Relaxed structures: Pnma La2TiO5(001) on Cmce BaSiN2(010)

2 cells of La2TiO5(001) on 2 of BaSiN2(010), with [010] along [001]; the film is strained by +1.8% and −3.4% in the plane and +1.2% along its normal. The learned potential PET-MAD placed the film on the substrate, for up to three pairs of terminations. DFT then relaxed up to 6 Å on each side of the interface, with the rest of the substrate held and the rest of the film rigid, and the same atoms of each slab alone.

The interface (32 Ba, 32 La, 64 N, 80 O, 32 Si and 16 Ti atoms), relaxed in r2SCAN+rVV10:
256
Lattice="0 7.5741 0 -11.1989 0 0 0 0 61.44" pbc="T T F"
Ba -8.394 0.371 6.966
Ba -2.795 0.371 6.966
Ba -11.195 3.434 6.96
Ba -5.595 3.434 6.96
N -5.6 0.67 7.674
N 0 0.67 7.674
N -8.398 3.132 7.676
N -2.798 3.132 7.676
N -9.798 5.685 7.762
N -6.998 5.688 7.758
N -4.199 5.685 7.762
N -1.398 5.688 7.758
Si -8.396 4.818 8.24
Si -2.797 4.818 8.24
Si -11.197 6.558 8.24
Si -5.598 6.558 8.24
Si -11.196 1.087 9.4
Si -5.597 1.087 9.4
Si -8.396 2.716 9.402
Si -2.796 2.716 9.402
N -9.796 1.901 9.964
N -6.998 1.9 9.965
N -4.196 1.901 9.964
N -1.398 1.9 9.965
N -8.396 4.391 9.973
N -2.797 4.391 9.973
N -11.197 6.987 9.971
N -5.598 6.987 9.971
Ba -11.198 4.317 10.696
Ba -5.598 4.317 10.696
Ba -8.395 7.06 10.693
Ba -2.796 7.06 10.693
Ba -5.599 0.492 12.643
Ba 0 0.492 12.643
Ba -8.399 3.295 12.643
Ba -2.8 3.295 12.643
N -8.399 0.611 13.358
N -2.8 0.611 13.358
N -5.599 3.176 13.358
N 0 3.176 13.358
N -9.799 5.681 13.408
N -6.999 5.681 13.408
N -4.2 5.681 13.408
N -1.4 5.681 13.408
Si -5.599 4.85 13.953
Si 0 4.85 13.953
Si -8.399 6.511 13.953
Si -2.8 6.511 13.953
Si -8.399 1.063 15.073
Si -2.8 1.063 15.073
Si -5.599 2.724 15.073
Si 0 2.724 15.073
N -9.799 1.893 15.618
N -6.999 1.893 15.618
N -4.2 1.893 15.618
N -1.4 1.893 15.618
N -5.599 4.398 15.668
N 0 4.398 15.668
N -8.399 6.963 15.668
N -2.8 6.963 15.668
Ba -8.399 4.279 16.384
Ba -2.8 4.279 16.384
Ba -5.599 7.082 16.384
Ba 0 7.082 16.384
Ba -8.399 0.492 18.328
Ba -2.8 0.492 18.328
Ba -5.599 3.295 18.328
Ba 0 3.295 18.328
N -5.599 0.611 19.044
N 0 0.611 19.044
N -8.399 3.176 19.044
N -2.8 3.176 19.044
N -9.799 5.681 19.093
N -6.999 5.681 19.093
N -4.2 5.681 19.093
N -1.4 5.681 19.093
Si -8.399 4.85 19.638
Si -2.8 4.85 19.638
Si -5.599 6.511 19.638
Si 0 6.511 19.638
Si -5.599 1.063 20.759
Si 0 1.063 20.759
Si -8.399 2.724 20.759
Si -2.8 2.724 20.759
N -9.799 1.893 21.304
N -6.999 1.893 21.304
N -4.2 1.893 21.304
N -1.4 1.893 21.304
N -8.399 4.398 21.353
N -2.8 4.398 21.353
N -5.599 6.963 21.353
N 0 6.963 21.353
Ba -5.599 4.279 22.069
Ba 0 4.279 22.069
Ba -8.399 7.082 22.069
Ba -2.8 7.082 22.069
Ba -11.195 0.514 23.914
Ba -5.59 0.534 24.022
Ba -2.82 3.284 24.039
Ba -8.381 3.284 24.055
N -8.457 0.609 24.749
N -5.596 3.227 24.71
N -6.989 5.712 24.651
N -4.195 5.726 24.705
N -2.697 0.62 24.773
N -0.016 3.136 24.809
N -9.808 5.661 24.832
N -1.385 5.657 24.799
Si -0.006 4.8 25.336
Si -5.601 4.909 25.275
Si -8.364 6.493 25.31
Si -2.796 6.507 25.324
Si -5.599 2.795 26.436
Si -8.37 1.029 26.491
Si -2.783 1.027 26.522
Si -11.196 2.731 26.537
N -6.987 1.925 26.929
N -4.192 1.927 26.903
N -5.613 4.479 26.999
N -8.284 6.915 27.009
N -2.856 6.913 27.032
N -9.783 1.888 27.051
N -1.375 1.867 27.133
N -0.006 4.408 27.116
Ba -11.085 7.099 27.192
Ba -2.965 4.166 27.843
Ba -5.585 7.26 27.797
Ba -8.349 4.081 27.989
La -0.174 1.669 29.686
La -0.176 5.309 29.856
O -10.309 7.255 29.886
O -10.12 3.503 30.255
O -1.911 3.523 30.291
O -1.865 7.229 30.317
O -1.096 1.606 32.048
Ti -1.806 3.466 32.111
O -1.099 5.358 32.116
Ti -1.811 7.284 32.072
O -3.465 3.474 32.803
O -3.486 7.278 32.779
La -5.073 1.586 33.205
La -5.062 5.381 33.216
O -6.42 7.266 33.249
O -6.41 3.487 33.257
O -0.836 3.468 33.843
O -0.815 7.283 33.827
La -10.693 1.591 34.004
La -10.706 5.374 34.033
O -9.18 3.486 34.532
O -9.179 7.266 34.518
O -6.862 1.588 34.949
Ti -7.425 3.483 34.875
Ti -7.426 7.268 34.874
O -6.855 5.378 34.954
O -3.924 1.589 35.207
O -3.917 5.379 35.209
La -2.489 3.479 35.634
La -2.482 7.274 35.621
O -0.883 1.588 35.967
O -0.892 5.376 35.966
O -7.097 3.482 36.76
O -7.097 7.269 36.76
La -5.521 1.589 37.074
La -5.521 5.376 37.074
O -4.091 3.494 37.559
O -4.091 7.281 37.559
Ti -0.573 1.581 37.834
O -1.136 3.48 37.793
Ti -0.573 5.368 37.834
O -1.136 7.267 37.793
O -10.059 1.641 38.32
O -10.059 5.428 38.32
La -8.52 3.493 38.839
La -8.52 7.28 38.839
O -7.103 1.585 38.982
O -7.103 5.372 38.982
O -1.503 1.587 39.51
O -1.503 5.374 39.51
La -2.92 3.494 39.649
La -2.92 7.281 39.649
O -4.459 1.643 40.171
O -4.459 5.43 40.171
Ti -6.17 1.579 40.656
O -6.733 3.48 40.7
Ti -6.17 5.366 40.656
O -6.733 7.267 40.7
O -9.686 3.488 40.932
O -9.686 7.275 40.932
La -11.118 1.589 41.414
La -11.118 5.376 41.414
O -1.497 3.482 41.728
O -1.497 7.269 41.728
O -6.503 1.582 42.518
O -6.503 5.369 42.518
La -8.078 3.475 42.828
La -8.078 7.263 42.828
O -9.508 1.576 43.314
O -9.508 5.363 43.314
O -1.263 1.584 43.545
O -1.263 5.371 43.545
Ti -1.83 3.474 43.588
Ti -1.83 7.261 43.588
O -3.544 3.424 44.064
O -3.544 7.211 44.064
La -5.082 1.571 44.598
La -5.082 5.358 44.598
O -6.501 3.477 44.739
O -6.501 7.264 44.739
O -0.903 3.478 45.267
O -0.903 7.265 45.267
La -10.682 1.571 45.405
La -10.682 5.358 45.405
O -9.145 3.421 45.939
O -9.145 7.208 45.939
Ti -7.431 3.478 46.415
Ti -7.431 7.264 46.415
O -6.867 1.584 46.456
O -6.867 5.371 46.456
O -3.913 1.582 46.692
O -3.913 5.369 46.692
La -2.48 3.475 47.176
La -2.48 7.262 47.176
O -0.905 1.583 47.489
O -0.905 5.37 47.489
O -7.127 3.477 48.282
O -7.127 7.264 48.282
La -5.512 1.583 48.629
La -5.512 5.37 48.629
O -4.069 3.475 49.036
O -4.069 7.262 49.036
O -1.166 3.476 49.289
O -1.166 7.263 49.289
Ti -0.589 1.581 49.372
Ti -0.589 5.367 49.372
O -10.041 1.581 49.698
O -10.041 5.368 49.698
La -8.521 3.477 50.235
La -8.521 7.264 50.235
O -7.21 1.581 50.394
O -7.21 5.368 50.394
O -1.606 1.582 50.977
O -1.606 5.369 50.977
La -2.939 3.477 51.054
La -2.939 7.264 51.054
O -4.562 1.581 51.305
O -4.562 5.368 51.305
Ti -6.167 1.581 52.116
Ti -6.167 5.368 52.116
O -6.9 3.476 52.173
O -6.9 7.263 52.173
O -5.919 1.583 53.876
O -5.919 5.37 53.876
O -8.7 1.578 54.204
O -8.7 5.365 54.204
La -7.588 3.474 54.474
La -7.588 7.261 54.474

The strained slab of Pnma La2TiO5(001) alone (32 La, 80 O and 16 Ti atoms), relaxed in r2SCAN+rVV10:
128
Lattice="0 7.5741 0 -11.1989 0 0 0 0 38.4" pbc="T T F"
La -0.346 1.593 6.844
La -0.346 5.38 6.844
O -10.424 3.486 7.065
O -10.424 7.273 7.065
O -1.996 3.486 7.399
O -1.996 7.273 7.399
O -1.092 1.593 9.134
O -1.092 5.38 9.134
Ti -1.828 3.486 9.176
Ti -1.828 7.274 9.176
O -3.463 3.487 9.936
O -3.463 7.274 9.936
La -5.079 1.593 10.284
O -6.412 3.486 10.347
La -5.079 5.38 10.284
O -6.412 7.274 10.347
O -0.823 3.487 10.907
O -0.823 7.274 10.907
La -10.701 1.593 11.109
La -10.701 5.38 11.109
O -9.187 3.487 11.598
O -9.187 7.274 11.598
O -6.872 1.593 12.031
Ti -7.431 3.486 11.954
O -6.872 5.38 12.031
Ti -7.431 7.273 11.954
O -3.934 1.594 12.29
O -3.934 5.382 12.29
La -2.501 3.487 12.694
La -2.501 7.274 12.694
O -0.894 1.592 13.042
O -0.894 5.379 13.042
O -7.103 3.486 13.836
O -7.103 7.273 13.836
La -5.526 1.593 14.15
La -5.526 5.38 14.15
O -4.097 3.497 14.636
O -4.097 7.284 14.636
Ti -0.578 1.584 14.911
O -1.142 3.484 14.87
Ti -0.578 5.371 14.911
O -1.142 7.271 14.87
O -10.065 1.645 15.397
O -10.065 5.432 15.397
La -8.526 3.497 15.916
La -8.526 7.284 15.916
O -7.109 1.589 16.059
O -7.109 5.376 16.059
O -1.509 1.59 16.587
O -1.509 5.377 16.587
La -2.926 3.498 16.726
La -2.926 7.285 16.726
O -4.465 1.646 17.247
O -4.465 5.433 17.247
Ti -6.176 1.583 17.733
Ti -6.176 5.37 17.733
O -6.739 3.483 17.777
O -6.739 7.27 17.777
O -9.692 3.491 18.009
O -9.692 7.278 18.009
La -11.124 1.593 18.491
La -11.124 5.38 18.491
O -1.502 3.485 18.805
O -1.502 7.272 18.805
O -6.509 1.586 19.595
O -6.509 5.373 19.595
La -8.084 3.479 19.905
La -8.084 7.266 19.905
O -9.514 1.579 20.391
O -9.514 5.367 20.391
O -1.269 1.587 20.622
O -1.269 5.375 20.622
Ti -1.836 3.477 20.665
Ti -1.836 7.264 20.665
O -3.55 3.427 21.141
O -3.55 7.214 21.141
La -5.088 1.575 21.675
La -5.088 5.361 21.675
O -6.507 3.48 21.816
O -6.507 7.267 21.816
O -0.909 3.481 22.344
O -0.909 7.268 22.344
La -10.688 1.574 22.482
La -10.688 5.361 22.482
O -9.151 3.424 23.016
O -9.151 7.211 23.016
O -6.873 1.587 23.533
Ti -7.437 3.481 23.491
O -6.873 5.374 23.533
Ti -7.437 7.268 23.491
O -3.919 1.585 23.769
O -3.919 5.373 23.769
La -2.486 3.479 24.253
La -2.486 7.266 24.253
O -0.911 1.586 24.566
O -0.911 5.373 24.566
O -7.133 3.48 25.359
O -7.133 7.267 25.359
La -5.518 1.586 25.706
La -5.518 5.374 25.706
O -4.075 3.479 26.113
O -4.075 7.266 26.113
Ti -0.595 1.584 26.449
O -1.172 3.48 26.366
Ti -0.595 5.371 26.449
O -1.172 7.267 26.366
O -10.047 1.585 26.774
O -10.047 5.372 26.774
La -8.527 3.48 27.312
La -8.527 7.267 27.312
O -7.216 1.584 27.471
O -7.216 5.371 27.471
O -1.612 1.586 28.053
La -2.945 3.48 28.13
O -1.612 5.373 28.053
La -2.945 7.268 28.13
O -4.568 1.584 28.382
O -4.568 5.371 28.382
Ti -6.172 1.585 29.193
O -6.906 3.48 29.25
Ti -6.172 5.372 29.193
O -6.906 7.267 29.25
O -5.925 1.586 30.953
O -5.925 5.373 30.953
O -8.706 1.582 31.281
O -8.706 5.369 31.281
La -7.594 3.478 31.551
La -7.594 7.265 31.551
